Relaxed structures from a DFT study of the coincidence interface of Ru(0001) with Ti-terminated TiN(111)

They can include metastable forms and reference structures, such as a clean host or a free molecule. Learned potentials proposed many of the starting structures, and made any amorphous part.

A slab (N39Ru64Ti52), relaxed in r2SCAN with the first 26 atoms held:
155
Lattice="10.8172 0 0 -5.4086 9.368 0 0 0 28.9775" pbc="T T F"
N 9.161 0.48 21.756
N 1.256 1.201 21.756
N 4.168 1.921 21.756
N 7.081 2.642 21.756
N -0.824 3.362 21.756
N 2.088 4.083 21.756
N 5 4.804 21.756
N -2.905 5.524 21.756
N 0.008 6.245 21.756
N 2.92 6.966 21.756
N 5.832 7.686 21.756
N -2.073 8.407 21.756
N 0.84 9.127 21.756
Ti 0.008 0 22.977
Ti 2.92 0.72 22.977
Ti 5.832 1.441 22.977
Ti 8.745 2.161 22.977
Ti 0.84 2.882 22.977
Ti 3.752 3.603 22.977
Ti 6.664 4.323 22.977
Ti -1.24 5.044 22.977
Ti 1.672 5.765 22.977
Ti 4.584 6.485 22.977
Ti -3.321 7.206 22.977
Ti -0.408 7.926 22.977
Ti 2.504 8.647 22.977
Ru -0.408 1.681 7.166
Ru 2.301 1.678 7.168
Ru 5.006 1.679 7.174
Ru 7.704 1.681 7.168
Ru -1.76 4.029 7.168
Ru 0.944 4.024 7.168
Ru 3.649 4.021 7.18
Ru 6.353 4.025 7.18
Ru -3.114 6.371 7.174
Ru -0.407 6.364 7.177
Ru 2.292 6.361 7.174
Ru 4.998 6.365 7.18
Ru -4.464 8.707 7.168
Ru -1.762 8.707 7.177
Ru 0.944 8.709 7.177
Ru 3.643 8.704 7.168
Ru 2.298 0.111 9.228
Ru 5.001 0.12 9.246
Ru 7.696 0.122 9.228
Ru 10.397 0.11 9.211
Ru 0.958 2.456 9.211
Ru 3.661 2.458 9.235
Ru 6.354 2.471 9.237
Ru 9.055 2.477 9.211
Ru -0.402 4.81 9.228
Ru 2.303 4.798 9.237
Ru 5 4.804 9.24
Ru 7.701 4.817 9.235
Ru -1.761 7.146 9.246
Ru 0.944 7.145 9.246
Ru 3.639 7.136 9.235
Ru 6.344 7.142 9.237
Ru -0.408 1.681 11.286
Ru 2.319 1.671 11.325
Ru 7.717 1.708 11.324
Ru -1.764 4.048 11.325
Ru 0.961 3.999 11.324
Ru -4.494 8.705 11.324
Ru 3.628 8.692 11.325
Ru 5.028 1.69 11.358
Ru 3.661 4.006 11.365
Ru 6.361 4.042 11.365
Ru 2.29 6.336 11.358
Ru -3.135 6.385 11.358
Ru -0.407 6.363 11.361
Ru 4.979 6.362 11.365
Ru -1.763 8.707 11.361
Ru 0.945 8.709 11.361
Ru 10.291 0.156 13.432
Ru 0.971 2.342 13.432
Ru 9.147 2.545 13.432
Ru 2.263 0.049 13.468
Ru 4.981 0.087 13.511
Ru 7.66 0.184 13.468
Ru 3.689 2.396 13.532
Ru 6.432 2.511 13.531
Ru 2.299 4.71 13.531
Ru -0.331 4.81 13.468
Ru 5 4.804 13.534
Ru 7.741 4.872 13.532
Ru -1.722 7.146 13.511
Ru 3.571 7.143 13.532
Ru 0.925 7.179 13.511
Ru 6.27 7.19 13.531
Ti 2.972 0.78 15.725
Ti 5.823 1.433 15.708
Ti 8.682 2.096 15.725
Ti 0.815 2.969 15.725
Ti 3.761 3.63 15.718
Ti 6.636 4.317 15.718
Ti -1.318 5.059 15.725
Ti 1.67 5.777 15.708
Ti 4.604 6.463 15.718
Ti -3.309 7.201 15.708
Ti 2.53 8.572 15.725
Ti -5.313 9.346 15.725
Ti -0.408 7.926 15.757
N -0.408 1.681 16.85
N 4.586 0.236 16.918
N 7.481 0.915 16.901
N 2.487 2.44 16.883
N 5.397 3.113 16.898
N 8.304 3.809 16.883
N 0.393 4.6 16.901
N 3.338 5.306 16.898
N 6.266 5.993 16.898
N -1.654 6.729 16.918
N 1.251 7.446 16.918
N 4.21 8.162 16.883
N -3.69 8.896 16.901
Ti 9.173 0.47 18.075
Ti 1.259 1.216 18.075
Ti 4.159 1.92 18.094
Ti 7.067 2.624 18.089
Ti -0.839 3.357 18.075
Ti 2.08 4.104 18.089
Ti 5 4.804 18.104
Ti -2.899 5.516 18.094
Ti 0.006 6.244 18.09
Ti 2.924 6.974 18.094
Ti 5.854 7.683 18.089
Ti -2.073 8.409 18.09
Ti 0.841 9.127 18.09
N 0.012 0.002 19.33
N 2.916 0.724 19.34
N 5.828 1.44 19.343
N 8.745 2.156 19.33
N 0.835 2.885 19.33
N 3.748 3.607 19.339
N 6.663 4.318 19.339
N -1.242 5.039 19.34
N 1.673 5.769 19.343
N 4.59 6.487 19.339
N -3.317 7.202 19.343
N -0.408 7.926 19.348
N 2.51 8.648 19.34
Ti 4.586 0.242 20.601
Ti 7.499 0.958 20.596
Ti -0.408 1.681 20.595
Ti 2.503 2.404 20.598
Ti 5.416 3.121 20.6
Ti 8.327 3.84 20.598
Ti 0.42 4.562 20.596
Ti 3.335 5.285 20.6
Ti 6.249 6.005 20.6
Ti -1.659 6.726 20.601
Ti 1.257 7.444 20.601
Ti 4.171 8.167 20.598
Ti -3.736 8.891 20.596

A slab (N39Ru64Ti52), relaxed in r2SCAN with the first 26 atoms held:
155
Lattice="10.8172 0 0 -5.4086 9.368 0 0 0 28.9775" pbc="T T F"
N 9.163 0.478 21.756
N 1.258 1.199 21.756
N 4.171 1.919 21.756
N 7.083 2.64 21.756
N -0.822 3.361 21.756
N 2.09 4.081 21.756
N 5.003 4.802 21.756
N -2.902 5.522 21.756
N 0.01 6.243 21.756
N 2.922 6.964 21.756
N 5.835 7.684 21.756
N -2.07 8.405 21.756
N 0.842 9.126 21.756
Ti 2.922 0.718 22.977
Ti 5.835 1.439 22.977
Ti 8.747 2.16 22.977
Ti 0.842 2.88 22.977
Ti 3.755 3.601 22.977
Ti 6.667 4.321 22.977
Ti -1.238 5.042 22.977
Ti 1.674 5.763 22.977
Ti 4.587 6.483 22.977
Ti -3.318 7.204 22.977
Ti -0.406 7.925 22.977
Ti 2.506 8.645 22.977
Ti -5.398 9.366 22.977
Ru -0.373 1.604 7.165
Ru 2.337 1.601 7.168
Ru 5.041 1.601 7.174
Ru 7.739 1.603 7.167
Ru 0.979 3.946 7.168
Ru 3.684 3.944 7.18
Ru 6.389 3.949 7.179
Ru -1.725 3.951 7.168
Ru -3.079 6.292 7.174
Ru -0.371 6.286 7.178
Ru 2.326 6.284 7.173
Ru 5.035 6.288 7.178
Ru -4.429 8.628 7.168
Ru -1.726 8.63 7.178
Ru 0.979 8.631 7.175
Ru 3.679 8.627 7.166
Ru 2.335 0.035 9.229
Ru 5.036 0.043 9.244
Ru 7.731 0.045 9.223
Ru 10.434 0.033 9.207
Ru 0.995 2.379 9.213
Ru 3.695 2.381 9.236
Ru 6.388 2.394 9.236
Ru 9.092 2.399 9.209
Ru -0.366 4.731 9.229
Ru 2.337 4.72 9.237
Ru 5.035 4.727 9.239
Ru 7.737 4.739 9.235
Ru -1.726 7.069 9.247
Ru 0.978 7.067 9.245
Ru 3.673 7.057 9.233
Ru 6.38 7.064 9.236
Ru -0.369 1.602 11.285
Ru 2.356 1.595 11.33
Ru 7.751 1.631 11.318
Ru 0.995 3.919 11.328
Ru -1.727 3.968 11.327
Ru -4.456 8.626 11.324
Ru 3.662 8.615 11.315
Ru 5.063 1.614 11.356
Ru 3.693 3.931 11.368
Ru 6.393 3.967 11.362
Ru -3.099 6.305 11.359
Ru -0.371 6.283 11.361
Ru 2.323 6.259 11.356
Ru 5.013 6.286 11.36
Ru -1.724 8.631 11.362
Ru 0.981 8.634 11.358
Ru 10.338 0.065 13.414
Ru 9.185 2.454 13.422
Ru 5.02 0.017 13.515
Ru 7.702 0.111 13.46
Ru 1.01 2.254 13.455
Ru 3.729 2.332 13.535
Ru 6.47 2.442 13.527
Ru 2.328 4.642 13.533
Ru -0.306 4.729 13.474
Ru 5.029 4.733 13.533
Ru 7.782 4.789 13.531
Ru -1.69 7.064 13.506
Ru 0.951 7.105 13.51
Ru 3.597 7.073 13.527
Ru 6.308 7.111 13.529
Ru -3.106 9.33 13.471
Ti 2.97 0.78 15.719
Ti 5.824 1.427 15.705
Ti 8.671 2.112 15.726
Ti 0.817 2.962 15.722
Ti 3.762 3.621 15.718
Ti 6.633 4.317 15.716
Ti -1.304 5.059 15.731
Ti 1.678 5.763 15.706
Ti 4.61 6.461 15.718
Ti -3.298 7.199 15.714
Ti 2.532 8.56 15.726
Ti -5.304 9.36 15.724
Ti -0.405 7.919 15.756
N -0.413 1.684 16.85
N 4.586 0.232 16.916
N 7.483 0.91 16.895
N 2.489 2.437 16.885
N 5.4 3.108 16.895
N 8.307 3.813 16.885
N 0.399 4.596 16.906
N 3.345 5.299 16.896
N 6.272 5.992 16.901
N -1.65 6.728 16.921
N 1.255 7.439 16.916
N 4.216 8.161 16.877
N -3.689 8.894 16.9
Ti 9.174 0.468 18.07
Ti 1.259 1.214 18.077
Ti 4.161 1.916 18.094
Ti 7.07 2.623 18.089
Ti -0.835 3.356 18.077
Ti 2.083 4.102 18.09
Ti 5.006 4.799 18.103
Ti -2.894 5.513 18.093
Ti 0.01 6.244 18.091
Ti 2.928 6.969 18.093
Ti 5.855 7.683 18.088
Ti -2.072 8.407 18.09
Ti 0.845 9.123 18.09
N 0.014 0 19.329
N 2.919 0.722 19.34
N 5.83 1.437 19.342
N 8.747 2.154 19.329
N 0.838 2.882 19.331
N 3.751 3.604 19.338
N 6.666 4.315 19.339
N -1.239 5.037 19.342
N 1.677 5.767 19.344
N 4.593 6.485 19.338
N -3.315 7.201 19.344
N -0.405 7.925 19.348
N 2.512 8.646 19.338
Ti 4.589 0.239 20.6
Ti 7.502 0.956 20.595
Ti -0.406 1.679 20.595
Ti 2.505 2.402 20.597
Ti 5.419 3.119 20.601
Ti 8.329 3.839 20.598
Ti 0.423 4.56 20.595
Ti 3.339 5.283 20.601
Ti 6.252 6.004 20.599
Ti -1.656 6.724 20.601
Ti 1.26 7.442 20.6
Ti 4.173 8.165 20.597
Ti -3.733 8.889 20.596

A periodic cell (N39Ru96Ti52), relaxed in r2SCAN with the first 42 atoms held:
187
Lattice="10.8172 0 0 -5.4086 9.368 0 5.4086 -3.1227 22.3658" pbc="T T T"
Ru 5.277 1.97 1.117
Ru 8.007 2.064 1.124
Ru -1.436 4.323 1.117
Ru 1.35 4.301 1.125
Ru 4.007 4.289 1.124
Ru 6.65 4.331 1.133
Ru -2.883 6.641 1.124
Ru -0.085 6.634 1.099
Ru 2.614 6.715 1.099
Ru 5.291 6.701 1.117
Ru -1.544 8.936 1.125
Ru 1.194 9.012 1.099
Ru 3.917 9.125 1.125
Ru 2.614 1.925 1.227
Ru -0.066 2.039 1.227
Ru -4.234 9.029 1.227
N 8.332 -2.351 20.127
N 11.246 -1.651 20.074
N 14.12 -0.964 20.085
N 6.187 -0.239 20.127
N 9.146 0.509 20.085
N 12.058 1.209 20.051
N 4.123 1.934 20.074
N 7.038 2.648 20.098
N 9.988 3.342 20.074
N 2.091 4.08 20.085
N 4.998 4.837 20.098
N 7.913 5.509 20.098
N 0.022 6.215 20.127
Ti 10.822 0.037 21.232
Ti 13.691 0.724 21.232
Ti 11.662 2.865 21.232
Ti 10.017 -2.845 21.27
Ti 12.87 -2.195 21.279
Ti 4.906 -1.505 21.256
Ti 7.875 -0.609 21.256
Ti 5.772 1.468 21.27
Ti 8.705 2.208 21.279
Ti 3.783 3.613 21.279
Ti 6.65 4.331 21.263
Ti 9.568 5.003 21.27
Ti 1.759 5.74 21.256
Ru 1.241 7.454 3.233
Ru 2.59 0.4 3.315
Ru 5.278 0.406 3.262
Ru 7.976 0.436 3.261
Ru 10.684 0.445 3.315
Ru 1.267 2.781 3.315
Ru 3.953 2.761 3.28
Ru 6.639 2.766 3.252
Ru 9.358 2.781 3.28
Ru -0.083 5.106 3.262
Ru 2.613 5.13 3.261
Ru 5.299 5.123 3.252
Ru 8.011 5.105 3.252
Ru -1.457 7.427 3.261
Ru 3.936 7.482 3.262
Ru 6.638 7.452 3.28
Ru 1.232 -0.362 5.401
Ru 3.954 -0.373 5.383
Ru 6.644 -0.359 5.375
Ru 9.332 -0.35 5.383
Ru -0.115 2.002 5.401
Ru 2.606 1.986 5.401
Ru 5.303 1.979 5.375
Ru 7.996 1.993 5.374
Ru -1.457 4.341 5.375
Ru 1.255 4.349 5.383
Ru 3.951 4.335 5.374
Ru 6.65 4.331 5.373
Ru -2.815 6.666 5.374
Ru -0.103 6.672 5.375
Ru 2.59 6.681 5.375
Ru 5.286 6.673 5.375
Ru 2.597 0.415 7.526
Ru 10.693 0.431 7.526
Ru 1.25 2.779 7.526
Ru 3.967 2.767 7.545
Ru 9.346 2.791 7.545
Ru 6.636 7.436 7.545
Ru 5.304 0.424 7.553
Ru 7.996 0.438 7.552
Ru 6.655 2.776 7.552
Ru -0.111 5.119 7.553
Ru 2.605 5.112 7.552
Ru 5.3 5.104 7.552
Ru 7.994 5.113 7.552
Ru -1.469 7.444 7.552
Ru 1.241 7.454 7.555
Ru 3.939 7.45 7.553
Ru 3.942 -0.364 9.648
Ru 12.032 -0.364 9.613
Ru 9.346 -0.344 9.648
Ru 2.616 1.972 9.613
Ru 10.709 2.017 9.613
Ru 1.252 4.333 9.648
Ru 6.66 -0.348 9.676
Ru 5.323 1.981 9.667
Ru 8.021 2.011 9.665
Ru 3.955 4.304 9.665
Ru 6.65 4.331 9.694
Ru 9.348 4.358 9.667
Ru -0.12 6.68 9.676
Ru 2.591 6.662 9.676
Ru 5.277 6.655 9.667
Ru 7.973 6.679 9.665
Ru 2.548 0.378 11.7
Ru 10.685 0.492 11.7
Ru 1.307 2.756 11.7
Ru 5.292 0.353 11.803
Ru 8.023 0.447 11.811
Ru 3.974 2.66 11.803
Ru 6.697 2.773 11.829
Ru 9.434 2.85 11.803
Ru -0.044 5.144 11.803
Ru 2.599 5.084 11.811
Ru 5.277 5.07 11.829
Ru 7.976 5.151 11.829
Ru -1.49 7.462 11.811
Ru 1.241 7.454 11.795
Ru 3.883 7.496 11.803
Ru 6.54 7.484 11.803
Ti 10.833 -0.097 14.037
Ti 2.984 0.8 14.037
Ti 5.838 1.489 14.014
Ti 8.691 2.14 14.023
Ti 0.723 2.923 14.037
Ti 3.731 3.659 14.023
Ti 6.65 4.331 14.03
Ti 9.516 5.049 14.014
Ti 4.594 6.455 14.014
Ti 7.527 7.195 14.023
Ti 5.017 -1.429 14.061
Ti 7.886 -0.742 14.061
Ti 1.638 5.797 14.061
N 6.65 -1.914 15.242
N 9.562 -1.215 15.208
N 12.521 -0.467 15.166
N 4.588 0.258 15.208
N 7.462 0.945 15.219
N 10.376 1.645 15.166
N 2.46 2.447 15.166
N 5.386 3.153 15.195
N 8.302 3.826 15.195
N 0.391 4.582 15.208
N 3.311 5.321 15.219
N 6.261 6.015 15.195
N 9.176 6.728 15.219
Ti 11.238 -1.676 16.402
Ti 3.326 -0.952 16.396
Ti 6.223 -0.235 16.412
Ti 9.144 0.483 16.396
Ti 12.058 1.209 16.365
Ti 4.149 1.941 16.402
Ti 7.05 2.64 16.407
Ti 9.97 3.361 16.402
Ti 2.07 4.095 16.396
Ti 4.985 4.831 16.407
Ti 7.914 5.523 16.407
Ti 0.001 6.245 16.412
Ti 2.908 6.984 16.412
N 12.902 -2.158 17.641
N 10.814 0.006 17.628
N 2.904 0.732 17.628
N 8.721 2.162 17.641
N 11.639 2.887 17.628
N 3.735 3.622 17.641
N 6.65 4.331 17.647
N 4.986 -1.438 17.665
N 7.894 -0.712 17.665
N 5.806 1.453 17.652
N 9.564 5.04 17.652
N 1.66 5.775 17.665
N 4.579 6.501 17.652
Ti 6.65 -1.914 18.928
Ti 9.564 -1.189 18.897
Ti 12.485 -0.47 18.881
Ti 4.564 0.247 18.897
Ti 7.47 0.97 18.891
Ti 10.391 1.678 18.881
Ti 2.481 2.418 18.881
Ti 5.385 3.139 18.886
Ti 8.314 3.832 18.886
Ti 0.412 4.567 18.897
Ti 3.329 5.302 18.891
Ti 6.25 6.023 18.886
Ti 9.15 6.722 18.891

A periodic cell (N39Ru95Ti52), relaxed in r2SCAN with the first 42 atoms held:
186
Lattice="10.8172 0 0 -5.4086 9.368 0 5.4086 -3.1227 22.3658" pbc="T T T"
Ru 5.276 1.97 1.117
Ru 8.007 2.064 1.124
Ru -1.437 4.323 1.117
Ru 1.35 4.302 1.125
Ru 4.007 4.29 1.124
Ru 6.649 4.332 1.133
Ru -2.883 6.641 1.124
Ru -0.085 6.635 1.099
Ru 2.614 6.716 1.099
Ru 5.291 6.701 1.117
Ru -1.544 8.936 1.125
Ru 1.194 9.012 1.099
Ru 3.916 9.125 1.125
Ru 2.613 1.925 1.227
Ru -0.066 2.04 1.227
Ru -4.234 9.03 1.227
N 8.332 -2.351 20.127
N 11.245 -1.65 20.074
N 14.12 -0.964 20.085
N 6.186 -0.238 20.127
N 9.146 0.509 20.085
N 12.058 1.209 20.051
N 4.123 1.935 20.074
N 7.038 2.648 20.098
N 9.988 3.342 20.074
N 2.091 4.081 20.085
N 4.997 4.837 20.098
N 7.913 5.509 20.098
N 0.021 6.216 20.127
Ti 10.822 0.037 21.232
Ti 13.691 0.724 21.232
Ti 11.661 2.865 21.232
Ti 10.017 -2.845 21.27
Ti 12.869 -2.195 21.279
Ti 4.906 -1.505 21.256
Ti 7.875 -0.608 21.256
Ti 5.772 1.468 21.27
Ti 8.705 2.208 21.279
Ti 3.782 3.613 21.279
Ti 6.649 4.332 21.263
Ti 9.567 5.004 21.27
Ti 1.758 5.74 21.256
Ru 1.245 7.435 3.239
Ru 2.593 0.383 3.318
Ru 5.282 0.388 3.269
Ru 7.979 0.417 3.265
Ru 10.688 0.426 3.33
Ru 3.957 2.742 3.286
Ru 6.643 2.746 3.257
Ru 1.271 2.76 3.318
Ru 9.36 2.761 3.282
Ru -0.08 5.087 3.267
Ru 2.616 5.112 3.267
Ru 5.303 5.107 3.257
Ru 8.015 5.087 3.256
Ru -1.454 7.409 3.265
Ru 6.642 7.435 3.281
Ru 3.941 7.463 3.264
Ru 1.24 -0.396 5.406
Ru 3.96 -0.406 5.388
Ru 6.651 -0.391 5.382
Ru 9.339 -0.384 5.389
Ru 5.31 1.946 5.387
Ru -0.107 1.969 5.411
Ru 2.61 1.952 5.419
Ru 8.004 1.958 5.396
Ru -1.452 4.305 5.383
Ru 1.261 4.311 5.39
Ru 3.957 4.301 5.386
Ru 6.658 4.298 5.381
Ru -2.809 6.631 5.38
Ru -0.097 6.636 5.38
Ru 2.597 6.646 5.381
Ru 5.294 6.64 5.396
Ru 2.608 0.363 7.538
Ru 10.707 0.378 7.535
Ru 1.253 2.716 7.55
Ru 5.317 0.374 7.561
Ru 8.016 0.382 7.565
Ru 3.973 2.712 7.559
Ru 6.668 2.724 7.565
Ru 9.367 2.73 7.56
Ru -0.099 5.061 7.565
Ru 2.612 5.055 7.563
Ru 5.309 5.054 7.561
Ru 8.007 5.061 7.562
Ru -1.455 7.394 7.56
Ru 1.253 7.401 7.56
Ru 3.946 7.406 7.557
Ru 6.651 7.394 7.553
Ru 12.018 -0.407 9.629
Ru 3.976 -0.428 9.661
Ru 6.682 -0.417 9.678
Ru 9.41 -0.395 9.673
Ru 2.625 1.895 9.651
Ru 5.34 1.919 9.678
Ru 8.042 1.943 9.691
Ru 10.717 1.887 9.668
Ru 1.258 4.249 9.664
Ru 3.962 4.235 9.675
Ru 6.659 4.271 9.697
Ru 9.356 4.29 9.678
Ru -0.103 6.61 9.672
Ru 2.596 6.585 9.678
Ru 5.282 6.593 9.683
Ru 7.992 6.618 9.667
Ru 2.551 0.253 11.715
Ru 1.294 2.609 11.745
Ru 5.346 0.287 11.814
Ru 8.086 0.378 11.809
Ru 3.998 2.596 11.822
Ru 6.715 2.713 11.838
Ru 9.466 2.756 11.81
Ru 2.589 4.969 11.821
Ru 5.28 4.993 11.831
Ru -0.039 5.073 11.8
Ru 7.985 5.095 11.831
Ru -1.441 7.365 11.804
Ru 1.234 7.37 11.796
Ru 3.889 7.415 11.794
Ru 6.525 7.438 11.785
Ti 10.814 0.001 13.814
Ti 7.89 -0.711 14.041
Ti 2.94 0.853 14.013
Ti 5.817 1.512 14.018
Ti 8.661 2.178 14.021
Ti 0.732 2.982 14.043
Ti 3.728 3.682 14.026
Ti 6.638 4.362 14.032
Ti 9.51 5.091 14.018
Ti 4.595 6.494 13.994
Ti 7.52 7.254 13.999
Ti 5.006 -1.387 14.066
Ti 1.643 5.827 14.057
N 9.589 -1.158 15.143
N 12.473 -0.418 15.118
N 10.367 1.693 15.125
N 6.643 -1.886 15.236
N 4.564 0.29 15.202
N 7.451 0.97 15.209
N 2.451 2.485 15.174
N 5.38 3.178 15.197
N 8.295 3.863 15.196
N 0.383 4.628 15.216
N 3.314 5.352 15.211
N 6.261 6.053 15.18
N 9.163 6.766 15.213
Ti 12.033 1.231 16.338
Ti 11.228 -1.628 16.353
Ti 3.313 -0.922 16.384
Ti 6.22 -0.212 16.412
Ti 9.153 0.511 16.359
Ti 4.138 1.961 16.401
Ti 7.043 2.664 16.408
Ti 9.961 3.396 16.4
Ti 2.066 4.128 16.402
Ti 4.981 4.857 16.405
Ti 7.908 5.559 16.401
Ti -0.007 6.277 16.41
Ti 2.907 7.012 16.402
N 12.89 -2.135 17.628
N 10.808 0.026 17.605
N 2.891 0.749 17.619
N 8.721 2.175 17.631
N 11.634 2.902 17.622
N 3.732 3.641 17.64
N 6.647 4.35 17.643
N 9.558 5.059 17.65
N 4.578 6.526 17.638
N 4.975 -1.416 17.659
N 7.896 -0.692 17.652
N 5.802 1.468 17.651
N 1.661 5.799 17.66
Ti 14.556 -2.638 18.888
Ti 6.649 -1.906 18.924
Ti 9.563 -1.179 18.884
Ti 12.482 -0.463 18.871
Ti 4.561 0.254 18.895
Ti 7.471 0.977 18.885
Ti 10.388 1.685 18.874
Ti 2.478 2.423 18.877
Ti 5.382 3.147 18.883
Ti 8.311 3.841 18.883
Ti 0.411 4.575 18.894
Ti 3.329 5.312 18.89
Ti 6.246 6.034 18.88

A periodic cell (N39Ru95Ti52), relaxed in r2SCAN with the first 42 atoms held:
186
Lattice="10.8172 0 0 -5.4086 9.368 0 5.4086 -3.1227 22.3658" pbc="T T T"
Ru 5.276 1.97 1.117
Ru 8.007 2.064 1.124
Ru -1.437 4.323 1.117
Ru 1.35 4.302 1.125
Ru 4.007 4.29 1.124
Ru 6.649 4.332 1.133
Ru -2.883 6.641 1.124
Ru -0.085 6.635 1.099
Ru 2.614 6.716 1.099
Ru 5.291 6.701 1.117
Ru -1.544 8.936 1.125
Ru 1.194 9.012 1.099
Ru 3.916 9.125 1.125
Ru 2.613 1.925 1.227
Ru -0.066 2.04 1.227
Ru -4.234 9.03 1.227
N 8.332 -2.351 20.127
N 11.245 -1.65 20.074
N 14.12 -0.964 20.085
N 6.186 -0.238 20.127
N 9.146 0.509 20.085
N 12.058 1.209 20.051
N 4.123 1.935 20.074
N 7.038 2.648 20.098
N 9.988 3.342 20.074
N 2.091 4.081 20.085
N 4.997 4.837 20.098
N 7.913 5.509 20.098
N 0.021 6.216 20.127
Ti 10.822 0.037 21.232
Ti 13.691 0.724 21.232
Ti 11.661 2.865 21.232
Ti 10.017 -2.845 21.27
Ti 12.869 -2.195 21.279
Ti 4.906 -1.505 21.256
Ti 7.875 -0.608 21.256
Ti 5.772 1.468 21.27
Ti 8.705 2.208 21.279
Ti 3.782 3.613 21.279
Ti 6.649 4.332 21.263
Ti 9.567 5.004 21.27
Ti 1.758 5.74 21.256
Ru 1.247 7.452 3.237
Ru 2.593 0.398 3.322
Ru 5.284 0.405 3.264
Ru 7.983 0.434 3.263
Ru 10.694 0.441 3.322
Ru 1.272 2.777 3.328
Ru 3.958 2.76 3.281
Ru 6.646 2.765 3.252
Ru 9.365 2.781 3.282
Ru -0.077 5.106 3.266
Ru 2.618 5.13 3.265
Ru 5.305 5.125 3.254
Ru 8.018 5.106 3.254
Ru -1.454 7.429 3.277
Ru 3.946 7.482 3.278
Ru 6.644 7.455 3.286
Ru 1.244 -0.362 5.43
Ru 3.962 -0.371 5.391
Ru 6.657 -0.361 5.376
Ru 9.349 -0.349 5.397
Ru -0.104 1.995 5.412
Ru 2.62 1.979 5.412
Ru 5.316 1.979 5.375
Ru 8.008 1.992 5.377
Ru -1.446 4.342 5.377
Ru 1.265 4.346 5.389
Ru 3.962 4.336 5.376
Ru 6.661 4.33 5.377
Ru -2.809 6.667 5.388
Ru -0.094 6.671 5.382
Ru 2.604 6.68 5.382
Ru 5.304 6.674 5.39
Ru 2.588 0.399 7.543
Ru 5.328 0.426 7.548
Ru 10.742 0.413 7.542
Ru 1.264 2.77 7.535
Ru 3.995 2.772 7.541
Ru 6.675 2.771 7.549
Ru 9.36 2.791 7.547
Ru 2.622 5.109 7.549
Ru 8.013 0.436 7.556
Ru -0.095 5.116 7.553
Ru 5.319 5.1 7.556
Ru 8.013 5.108 7.559
Ru -1.458 7.447 7.567
Ru 3.967 7.45 7.568
Ru 1.258 7.451 7.551
Ru 6.655 7.475 7.561
Ru 3.979 -0.368 9.649
Ru 2.63 1.977 9.602
Ru 10.729 2.01 9.634
Ru 1.27 4.328 9.649
Ru 6.683 -0.358 9.667
Ru 9.378 -0.357 9.658
Ru 5.355 1.98 9.669
Ru 8.037 2.003 9.669
Ru 3.973 4.303 9.662
Ru 6.67 4.315 9.696
Ru 9.368 4.352 9.665
Ru 5.308 6.647 9.687
Ru -0.1 6.674 9.674
Ru 2.604 6.654 9.672
Ru 7.991 6.691 9.674
Ru 2.46 0.307 11.558
Ru 10.787 0.423 11.607
Ru 1.334 2.738 11.698
Ru 5.337 0.355 11.797
Ru 8.031 0.428 11.825
Ru 3.996 2.661 11.794
Ru 6.724 2.765 11.84
Ru 9.449 2.84 11.809
Ru 5.287 5.039 11.83
Ru -0.026 5.136 11.81
Ru 2.616 5.077 11.818
Ru 8.004 5.13 11.822
Ru 1.258 7.44 11.802
Ru -1.47 7.464 11.808
Ru 3.9 7.484 11.787
Ru 6.565 7.525 11.767
Ti 2.973 0.802 13.929
Ti 10.778 -0.078 14.002
Ti 5.826 1.487 14.009
Ti 8.672 2.149 14.021
Ti 0.72 2.935 14.029
Ti 3.717 3.65 14.017
Ti 6.638 4.324 14.028
Ti 9.51 5.051 14.013
Ti 4.579 6.451 14.003
Ti 7.507 7.185 13.996
Ti 5.008 -1.431 14.056
Ti 7.872 -0.739 14.062
Ti 1.629 5.795 14.064
N 12.497 -0.462 15.119
N 2.454 2.435 15.148
N 6.64 -1.916 15.243
N 9.55 -1.215 15.197
N 4.563 0.26 15.181
N 7.448 0.946 15.219
N 10.364 1.654 15.15
N 5.375 3.152 15.19
N 8.293 3.829 15.194
N 0.382 4.585 15.211
N 3.303 5.317 15.217
N 6.249 6.015 15.183
N 9.161 6.73 15.209
Ti 12.052 1.202 16.334
Ti 11.226 -1.674 16.384
Ti 3.308 -0.947 16.37
Ti 6.209 -0.236 16.411
Ti 9.135 0.485 16.393
Ti 4.135 1.935 16.384
Ti 7.04 2.639 16.407
Ti 9.964 3.361 16.4
Ti 2.062 4.094 16.394
Ti 4.976 4.83 16.403
Ti 7.905 5.527 16.402
Ti -0.009 6.247 16.411
Ti 2.901 6.986 16.409
N 12.893 -2.155 17.629
N 10.81 0.007 17.617
N 2.895 0.731 17.613
N 5.796 1.453 17.648
N 8.715 2.162 17.638
N 11.635 2.883 17.62
N 3.729 3.619 17.635
N 6.643 4.332 17.643
N 9.557 5.041 17.65
N 4.574 6.502 17.647
N 4.974 -1.435 17.657
N 7.887 -0.711 17.662
N 1.655 5.774 17.662
Ti 6.647 -1.914 18.927
Ti 9.562 -1.188 18.894
Ti 12.482 -0.47 18.872
Ti 4.56 0.247 18.891
Ti 7.467 0.971 18.888
Ti 10.39 1.678 18.877
Ti 2.478 2.416 18.874
Ti 5.38 3.138 18.883
Ti 8.311 3.833 18.884
Ti 0.409 4.568 18.896
Ti 3.326 5.301 18.89
Ti 6.246 6.024 18.883
Ti 9.147 6.725 18.886
